Relaxed structures from a DFT study of Pd on Al's site at the antiphase boundary on (111) in Al3Sc (Pm-3m); with a shift of 1/2[1-10]

They can include metastable forms, forms that only their symmetry keeps from distorting, and reference structures, such as a clean host or a free molecule. Many lattices were held, and may come from another functional. Learned potentials proposed many of the starting structures, and made any amorphous part.

A periodic cell with the fault and a point defect at one site (89 Al, 1 Pd and 30 Sc atoms), relaxed in r2SCAN:
120
Lattice="8.668 -5.0045 0 0 10.0089 0 -1.3233 -0.764 23.8089" pbc="T T T"
Sc 5.723 -3.366 1.202
Al 1.391 -0.864 1.206
Al 4.278 -0.863 1.206
Al 7.167 -0.864 1.204
Al -0.056 1.64 1.204
Sc 2.833 1.639 1.199
Al 5.723 1.639 1.205
Al 1.389 4.142 1.204
Al 4.279 4.141 1.205
Al 7.169 4.141 1.205
Sc -0.055 6.644 1.203
Al 2.833 6.646 1.206
Al 7.165 -4.199 3.575
Sc 2.835 -1.694 3.566
Al 5.723 -1.7 3.575
Al 1.392 0.808 3.574
Al 4.274 0.809 3.577
Al 7.171 0.808 3.573
Sc -0.056 3.309 3.558
Al 2.833 3.306 3.574
Sc 5.723 3.306 3.563
Al 1.385 5.814 3.575
Al 4.282 5.814 3.575
Al -0.056 8.308 3.577
Al 4.282 -2.523 5.942
Al 7.175 -2.525 5.937
Sc -0.052 -0.029 5.949
Al 2.84 -0.03 5.95
Sc 5.723 -0.027 5.947
Al 1.39 2.479 5.93
Al 4.288 2.48 5.948
Al 7.166 2.472 5.942
Al -0.056 4.981 5.933
Sc 2.836 4.983 5.945
Al 5.725 4.977 5.934
Al 1.395 7.483 5.945
Sc 5.732 -3.363 8.314
Al 1.389 -0.861 8.323
Al 7.161 -0.866 8.298
Al -0.049 1.635 8.306
Sc 2.823 1.658 8.299
Al 4.276 4.15 8.304
Al 7.184 4.147 8.301
Al 1.405 4.157 8.307
Sc -0.068 6.64 8.325
Al 2.835 6.646 8.308
Al 4.315 -0.814 8.381
Al 5.692 1.611 8.355
Sc 2.841 -1.728 10.606
Sc -0.045 3.32 10.574
Sc 5.754 3.351 10.59
Al 1.499 0.828 10.746
Al 7.087 0.803 10.705
Al 4.296 5.815 10.722
Al 7.196 -4.174 10.77
Al 5.727 -1.664 10.758
Pd 4.34 0.776 10.758
Al 2.873 3.284 10.765
Al 1.393 5.808 10.772
Al -0.038 8.314 10.775
Al 2.96 0.029 13.023
Al 5.76 0.026 13.019
Al 4.372 -2.5 13.081
Al 0.057 0.031 13.087
Al 1.467 2.548 13.081
Al 7.256 2.528 13.072
Al 0.007 5.035 13.065
Al 2.921 5.03 13.1
Al 5.811 5.028 13.079
Sc 7.256 -2.48 13.27
Sc 4.359 2.538 13.257
Sc 1.482 7.532 13.278
Al 5.823 -3.308 15.543
Al 1.512 -0.787 15.539
Sc 4.393 -0.795 15.524
Al 7.277 -0.787 15.535
Al 0.069 1.706 15.539
Al 2.933 1.7 15.534
Al 5.844 1.705 15.522
Sc 1.494 4.215 15.534
Al 4.394 4.215 15.535
Sc 7.291 4.21 15.531
Al 0.041 6.703 15.545
Al 2.955 6.707 15.542
Al 7.285 -4.133 17.916
Al 2.942 -1.636 17.906
Al 5.837 -1.632 17.914
Sc 1.507 0.872 17.899
Al 4.393 0.874 17.909
Sc 7.28 0.872 17.897
Al 0.048 3.369 17.906
Al 2.949 3.374 17.913
Al 5.829 3.368 17.905
Al 1.503 5.879 17.915
Sc 4.396 5.874 17.901
Al 0.063 8.378 17.914
Al 4.398 -2.459 20.273
Sc 7.286 -2.463 20.291
Al 0.061 0.038 20.276
Al 2.959 0.037 20.271
Al 5.839 0.039 20.276
Al 1.508 2.547 20.272
Sc 4.398 2.541 20.29
Al 7.287 2.545 20.273
Al 0.066 5.043 20.272
Al 2.951 5.042 20.276
Al 5.848 5.041 20.273
Sc 1.508 7.545 20.291
Al 5.843 -3.296 22.645
Al 1.509 -0.795 22.646
Sc 4.397 -0.794 22.647
Al 7.287 -0.795 22.645
Al 0.062 1.709 22.645
Al 2.954 1.708 22.644
Al 5.842 1.709 22.646
Sc 1.509 4.21 22.647
Al 4.399 4.21 22.645
Sc 7.288 4.211 22.647
Al 0.064 6.712 22.646
Al 2.952 6.713 22.647

A periodic cell with the fault and a point defect at one site (89 Al, 1 Pd and 30 Sc atoms), relaxed in r2SCAN:
120
Lattice="8.668 -5.0045 0 0 10.0089 0 -1.3233 -0.764 23.8089" pbc="T T T"
Sc 5.719 -3.37 1.205
Al 1.387 -0.869 1.207
Al 4.275 -0.868 1.208
Al 7.165 -0.868 1.207
Al -0.059 1.636 1.207
Sc 2.83 1.634 1.2
Al 5.72 1.635 1.205
Al 1.386 4.136 1.208
Al 4.275 4.136 1.205
Al 7.166 4.138 1.208
Sc -0.059 6.639 1.205
Al 2.83 6.64 1.207
Al 7.162 -4.201 3.58
Sc 2.832 -1.702 3.563
Al 5.722 -1.708 3.579
Al 1.389 0.802 3.574
Al 4.27 0.802 3.576
Al 7.166 0.802 3.574
Sc -0.058 3.304 3.563
Al 2.829 3.298 3.576
Sc 5.72 3.303 3.563
Al 1.381 5.81 3.579
Al 4.277 5.806 3.574
Al -0.058 8.303 3.58
Al 4.282 -2.537 5.936
Al 7.18 -2.528 5.949
Al 2.834 -0.033 5.94
Sc 5.719 -0.03 5.946
Al 1.388 2.471 5.94
Al 4.283 2.473 5.947
Al 7.17 2.474 5.939
Al -0.056 4.978 5.936
Sc 2.834 4.969 5.946
Al 5.728 4.973 5.939
Al 1.4 7.483 5.949
Sc -0.049 -0.028 5.956
Sc 5.736 -3.37 8.323
Al 4.286 -0.86 8.311
Al 7.153 -0.854 8.306
Sc 2.829 1.634 8.31
Al 5.716 1.631 8.31
Al 1.399 4.142 8.311
Al 4.27 4.135 8.31
Al 7.182 4.147 8.302
Al 2.837 6.622 8.306
Sc -0.05 6.653 8.323
Al 1.376 -0.842 8.35
Al -0.041 1.613 8.35
Sc 2.875 -1.735 10.58
Sc 5.753 3.322 10.578
Sc -0.065 3.358 10.58
Al 7.178 0.84 10.725
Al 4.316 5.796 10.725
Al 7.247 -4.185 10.768
Al 5.744 -1.692 10.773
Al 4.268 0.804 10.758
Al 2.83 3.295 10.758
Al 1.406 5.821 10.773
Al -0.001 8.369 10.768
Pd 1.396 0.806 11.099
Al 4.367 -2.499 13.074
Al 0.022 0.013 13.111
Al 2.943 -0.022 13.077
Al 5.798 0.014 13.089
Al 7.255 2.527 13.062
Al 1.452 2.56 13.077
Al 0.019 5.032 13.074
Al 2.911 5.015 13.089
Al 5.815 5.02 13.062
Sc 7.253 -2.48 13.279
Sc 4.354 2.514 13.252
Sc 1.479 7.522 13.279
Al 5.815 -3.312 15.548
Al 1.508 -0.793 15.542
Sc 4.388 -0.803 15.538
Al 7.275 -0.792 15.546
Al 0.067 1.703 15.542
Al 2.924 1.689 15.534
Al 5.842 1.702 15.533
Sc 1.498 4.203 15.538
Al 4.395 4.208 15.533
Sc 7.289 4.209 15.526
Al 0.039 6.692 15.548
Al 2.952 6.697 15.546
Al 7.281 -4.138 17.916
Al 2.939 -1.641 17.912
Al 5.835 -1.635 17.917
Sc 1.502 0.867 17.908
Al 4.389 0.869 17.916
Sc 7.278 0.869 17.906
Al 0.049 3.366 17.912
Al 2.947 3.367 17.916
Al 5.827 3.365 17.904
Al 1.501 5.871 17.917
Sc 4.392 5.869 17.906
Al 0.056 8.375 17.916
Al 4.394 -2.464 20.277
Sc 7.283 -2.468 20.292
Al 0.055 0.032 20.281
Al 2.954 0.033 20.277
Al 5.836 0.034 20.279
Al 1.505 2.542 20.277
Sc 4.394 2.537 20.291
Al 7.283 2.542 20.277
Al 0.063 5.038 20.277
Al 2.947 5.037 20.279
Al 5.842 5.037 20.277
Sc 1.504 7.542 20.292
Al 5.839 -3.301 22.647
Al 1.506 -0.801 22.648
Sc 4.395 -0.8 22.649
Al 7.284 -0.799 22.648
Al 0.059 1.705 22.648
Al 2.951 1.704 22.648
Al 5.839 1.704 22.648
Sc 1.505 4.207 22.649
Al 4.395 4.206 22.648
Al 0.06 6.708 22.647
Al 2.95 6.708 22.648
Sc 7.284 4.206 22.651

A periodic cell with the fault and a point defect at one site (89 Al, 1 Pd and 30 Sc atoms), relaxed in r2SCAN:
120
Lattice="8.668 -5.0045 0 0 10.0089 0 -1.3233 -0.764 23.8089" pbc="T T T"
Sc 5.715 -3.37 1.209
Al 1.381 -0.867 1.208
Al 4.272 -0.865 1.211
Al 7.16 -0.868 1.208
Al -0.065 1.634 1.212
Sc 2.825 1.634 1.21
Al 5.713 1.637 1.214
Al 1.379 4.138 1.208
Al 4.27 4.137 1.211
Al 7.157 4.139 1.214
Sc -0.067 6.641 1.206
Al 2.824 6.642 1.205
Al 7.147 -4.205 3.588
Sc 2.822 -1.7 3.561
Al 5.71 -1.702 3.577
Al 1.376 0.801 3.577
Al 4.261 0.81 3.591
Al 7.155 0.804 3.578
Sc -0.067 3.3 3.565
Al 2.822 3.295 3.58
Sc 5.705 3.307 3.579
Al 1.366 5.812 3.565
Al 4.272 5.81 3.578
Al -0.072 8.306 3.578
Al 4.273 -2.539 5.937
Al 7.159 -2.538 5.94
Sc -0.074 -0.039 5.95
Al 2.826 -0.028 5.934
Sc 5.716 -0.029 5.949
Al 1.385 2.469 5.946
Al 7.165 2.462 5.934
Al -0.062 4.97 5.937
Sc 2.797 4.99 5.886
Al 1.386 7.476 5.939
Al 4.275 2.516 6.017
Al 5.672 4.945 6.013
Sc 5.746 -3.321 8.323
Al 1.358 -0.889 8.305
Al 4.292 -0.862 8.298
Al 7.168 -0.848 8.301
Al -0.064 1.622 8.306
Sc 2.797 1.572 8.33
Al 5.686 1.677 8.303
Al 1.503 4.141 8.309
Pd 4.276 4.113 8.283
Al 7.11 4.137 8.294
Sc -0.052 6.629 8.313
Al 2.867 6.551 8.299
Sc 2.852 -1.709 10.563
Sc -0.028 3.317 10.567
Sc 5.754 3.297 10.619
Al 4.275 5.763 10.627
Al 1.4 0.8 10.749
Al 7.176 0.798 10.713
Al 2.881 3.318 10.713
Al 7.177 -4.193 10.772
Al 5.742 -1.705 10.781
Al 4.3 0.804 10.771
Al 1.399 5.825 10.779
Al -0.035 8.308 10.772
Al 4.373 -2.481 13.07
Al 0.045 0.027 13.126
Al 2.932 0.018 13.082
Al 5.829 0.031 13.111
Al 1.49 2.528 13.067
Al 7.263 2.522 13.085
Al 0.042 5.028 13.075
Al 2.948 5.036 13.082
Al 5.814 5.032 13.074
Sc 7.271 -2.478 13.278
Sc 4.372 2.527 13.28
Sc 1.486 7.536 13.282
Sc 4.4 -0.797 15.542
Al 7.294 -0.79 15.549
Al 0.075 1.704 15.548
Sc 1.516 4.207 15.533
Al 4.402 4.215 15.549
Sc 7.289 4.208 15.548
Al 2.964 6.708 15.547
Al 5.829 -3.308 15.551
Al 1.511 -0.787 15.551
Al 2.94 1.696 15.557
Al 5.849 1.703 15.551
Al 0.049 6.698 15.551
Al 7.287 -4.131 17.926
Al 2.944 -1.637 17.917
Al 5.846 -1.632 17.924
Sc 1.508 0.871 17.913
Al 4.398 0.873 17.924
Sc 7.288 0.872 17.911
Al 0.056 3.368 17.916
Al 2.956 3.372 17.922
Al 5.832 3.368 17.92
Al 1.509 5.875 17.923
Sc 4.399 5.876 17.912
Al 0.065 8.378 17.926
Al 4.398 -2.459 20.282
Sc 7.288 -2.463 20.3
Al 0.06 0.036 20.286
Al 2.955 0.036 20.283
Al 5.839 0.036 20.285
Al 1.508 2.544 20.282
Sc 4.397 2.54 20.3
Al 7.288 2.544 20.283
Al 0.067 5.041 20.281
Al 2.95 5.04 20.284
Al 5.846 5.041 20.283
Sc 1.509 7.544 20.299
Sc 1.504 4.206 22.65
Al 5.839 -3.298 22.653
Al 1.504 -0.797 22.653
Sc 4.394 -0.796 22.654
Al 7.282 -0.798 22.652
Al 0.059 1.705 22.654
Al 2.948 1.705 22.654
Al 5.837 1.706 22.655
Al 4.393 4.206 22.655
Sc 7.282 4.207 22.654
Al 0.059 6.71 22.651
Al 2.948 6.712 22.653

A periodic cell with the fault and a point defect at one site (89 Al, 1 Pd and 30 Sc atoms), relaxed in r2SCAN:
120
Lattice="8.668 -5.0045 0 0 10.0089 0 -1.3233 -0.764 23.8089" pbc="T T T"
Sc 5.751 -3.294 1.196
Al 4.27 -0.852 1.197
Al 7.174 -0.829 1.197
Sc 2.791 1.593 1.196
Al -0.063 1.652 1.197
Al 5.672 1.727 1.203
Al 1.472 4.154 1.194
Pd 4.278 4.153 1.197
Al 7.073 4.153 1.203
Al 2.871 6.579 1.191
Sc -0.062 6.654 1.195
Al 1.37 9.134 1.198
Sc 2.828 -1.699 3.54
Sc -0.052 3.321 3.54
Al 2.87 3.332 3.493
Al 4.278 5.772 3.489
Al 7.156 -4.188 3.561
Al 5.717 -1.696 3.569
Al 1.39 0.818 3.567
Al 4.267 0.817 3.561
Al 7.168 0.817 3.56
Sc 5.746 3.299 3.605
Al 1.377 5.822 3.565
Al -0.062 8.314 3.563
Al 4.273 -2.529 5.909
Al 7.179 -2.514 5.925
Sc -0.061 -0.02 5.934
Al 2.829 -0.029 5.921
Sc 5.717 -0.022 5.933
Al 1.39 2.484 5.908
Al 4.278 2.483 5.922
Al 7.171 2.476 5.933
Al -0.055 4.978 5.919
Sc 2.836 4.98 5.92
Al 5.718 4.988 5.916
Al 1.4 7.489 5.925
Sc 5.718 -3.358 8.296
Al 1.379 -0.852 8.293
Al 4.285 -0.85 8.287
Al 7.155 -0.855 8.292
Al -0.06 1.643 8.289
Sc 2.83 1.648 8.297
Al 5.718 1.636 8.296
Al 1.399 4.156 8.283
Al 4.264 4.152 8.291
Al 7.18 4.158 8.294
Al 2.828 6.643 8.289
Sc -0.059 6.65 8.303
Sc 2.845 -1.681 10.569
Sc -0.044 3.326 10.566
Sc 5.734 3.325 10.569
Al 1.392 0.818 10.713
Al 7.17 0.816 10.715
Al 4.281 5.822 10.711
Al 7.182 -4.177 10.768
Al 5.74 -1.681 10.767
Al 4.292 0.826 10.768
Al 2.849 3.325 10.766
Al 1.403 5.831 10.766
Al -0.039 8.331 10.77
Al 4.367 -2.466 13.072
Al 0.045 0.043 13.126
Al 2.923 0.033 13.071
Al 5.824 0.042 13.124
Al 1.476 2.538 13.069
Al 7.256 2.539 13.072
Al 0.034 5.037 13.069
Al 2.936 5.047 13.121
Al 5.813 5.039 13.071
Sc 7.26 -2.466 13.273
Sc 4.37 2.539 13.274
Sc 1.48 7.543 13.273
Al 1.501 -0.776 15.547
Sc 4.388 -0.784 15.54
Al 7.279 -0.778 15.546
Al 0.061 1.714 15.548
Al 5.839 1.715 15.548
Sc 1.499 4.218 15.534
Al 4.39 4.228 15.548
Sc 7.277 4.219 15.54
Al 0.04 6.713 15.549
Al 2.951 6.72 15.547
Al 5.817 -3.296 15.55
Al 2.929 1.709 15.552
Al 7.276 -4.12 17.923
Al 2.936 -1.619 17.916
Al 5.833 -1.617 17.919
Sc 1.5 0.886 17.908
Al 4.387 0.888 17.924
Sc 7.278 0.886 17.904
Al 0.044 3.383 17.912
Al 2.946 3.388 17.922
Al 5.822 3.384 17.92
Al 1.498 5.893 17.916
Sc 4.389 5.891 17.909
Al 0.055 8.393 17.919
Al 4.39 -2.437 20.276
Sc 7.279 -2.449 20.293
Al 0.046 0.05 20.279
Al 2.946 0.061 20.288
Al 5.825 0.056 20.28
Al 1.5 2.555 20.28
Sc 4.383 2.561 20.307
Al 7.274 2.564 20.277
Al 0.049 5.063 20.265
Al 2.946 5.061 20.282
Al 5.83 5.056 20.287
Sc 1.501 7.563 20.293
Al 5.83 -3.283 22.638
Al 1.499 -0.777 22.64
Al 7.278 -0.778 22.644
Al 0.057 1.722 22.647
Al 5.838 1.72 22.643
Sc 1.47 4.243 22.589
Al 0.053 6.725 22.645
Al 2.945 6.726 22.648
Sc 4.388 -0.769 22.653
Al 2.94 1.772 22.718
Al 4.346 4.204 22.716
Sc 7.268 4.22 22.653

A periodic cell with the fault and a point defect at one site (89 Al, 1 Pd and 30 Sc atoms), relaxed in r2SCAN:
120
Lattice="8.668 -5.0045 0 0 10.0089 0 -1.3233 -0.764 23.8089" pbc="T T T"
Al 8.559 -3.442 1.196
Sc 5.68 -3.308 1.2
Al 7.16 -0.866 1.201
Al 4.256 -0.842 1.202
Sc 2.823 1.637 1.2
Al 5.757 1.713 1.206
Al 1.393 4.117 1.202
Al 4.356 4.139 1.206
Pd 7.16 4.141 1.199
Sc -0.031 6.584 1.2
Al 2.824 6.644 1.201
Al 1.292 9.144 1.196
Al 7.149 -4.25 3.495
Sc 2.811 -1.697 3.545
Sc -0.069 3.292 3.545
Al -0.111 8.326 3.495
Al 5.71 -1.71 3.573
Al 1.383 0.805 3.568
Al 4.258 0.804 3.569
Al 7.161 0.803 3.562
Al 2.82 3.295 3.569
Sc 5.682 3.286 3.606
Al 1.369 5.809 3.573
Al 4.271 5.809 3.562
Al 4.26 -2.531 5.925
Al 7.164 -2.538 5.918
Sc -0.073 -0.037 5.926
Al 2.817 -0.038 5.923
Sc 5.713 -0.035 5.937
Al 1.371 2.466 5.923
Al 4.266 2.468 5.94
Al 7.16 2.466 5.92
Al -0.066 4.962 5.925
Sc 2.822 4.972 5.937
Al 5.711 4.976 5.92
Al 1.38 7.481 5.918
Sc 5.715 -3.369 8.301
Al 1.372 -0.866 8.293
Al 4.285 -0.859 8.293
Al 7.155 -0.867 8.293
Al -0.067 1.628 8.293
Sc 2.825 1.635 8.306
Al 5.712 1.624 8.3
Al 1.394 4.147 8.293
Al 4.259 4.141 8.3
Al 7.174 4.146 8.291
Sc -0.064 6.64 8.301
Al 2.822 6.637 8.293
Sc 2.846 -1.688 10.572
Sc -0.042 3.314 10.572
Sc 5.736 3.316 10.572
Al 1.391 0.807 10.715
Al 7.17 0.806 10.718
Al 4.279 5.812 10.718
Al 7.181 -4.186 10.77
Al 5.74 -1.691 10.772
Al 4.292 0.817 10.773
Al 2.85 3.315 10.773
Al 1.402 5.822 10.772
Al -0.038 8.318 10.77
Al 4.371 -2.474 13.076
Al 0.05 0.033 13.123
Al 2.926 0.026 13.075
Al 5.829 0.033 13.128
Al 1.482 2.528 13.075
Al 7.26 2.528 13.074
Al 0.039 5.029 13.075
Al 2.939 5.038 13.128
Al 5.816 5.03 13.074
Sc 7.263 -2.474 13.277
Sc 4.375 2.53 13.279
Sc 1.485 7.534 13.277
Al 1.507 -0.787 15.549
Sc 4.394 -0.794 15.543
Al 0.067 1.707 15.549
Sc 1.505 4.21 15.543
Sc 7.282 4.21 15.537
Al 5.824 -3.304 15.555
Al 7.286 -0.786 15.55
Al 2.935 1.7 15.556
Al 5.846 1.706 15.553
Al 4.396 4.218 15.552
Al 0.046 6.704 15.555
Al 2.958 6.711 15.55
Al 7.285 -4.125 17.92
Al 2.942 -1.632 17.917
Al 5.839 -1.625 17.926
Sc 1.507 0.876 17.908
Al 4.397 0.878 17.929
Sc 7.285 0.875 17.913
Al 0.052 3.373 17.917
Al 2.953 3.378 17.929
Al 5.83 3.372 17.92
Al 1.507 5.878 17.926
Sc 4.395 5.881 17.913
Al 0.065 8.381 17.92
Sc 7.286 -2.457 20.297
Al 4.397 -2.449 20.28
Al 0.07 0.047 20.271
Al 2.962 0.045 20.281
Al 5.841 0.05 20.294
Sc 4.404 2.55 20.31
Al 7.288 2.544 20.283
Al 1.514 2.553 20.281
Al 0.072 5.043 20.28
Al 2.957 5.044 20.294
Al 5.841 5.05 20.283
Sc 1.509 7.549 20.297
Al 1.505 -0.791 22.649
Al 7.284 -0.789 22.644
Al 0.062 1.71 22.649
Al 2.945 1.708 22.646
Sc 7.313 4.229 22.593
Al 2.953 6.713 22.644
Al 5.837 -3.296 22.651
Sc 4.395 -0.782 22.656
Al 5.842 1.759 22.722
Sc 1.514 4.208 22.656
Al 4.438 4.191 22.721
Al 0.058 6.714 22.651
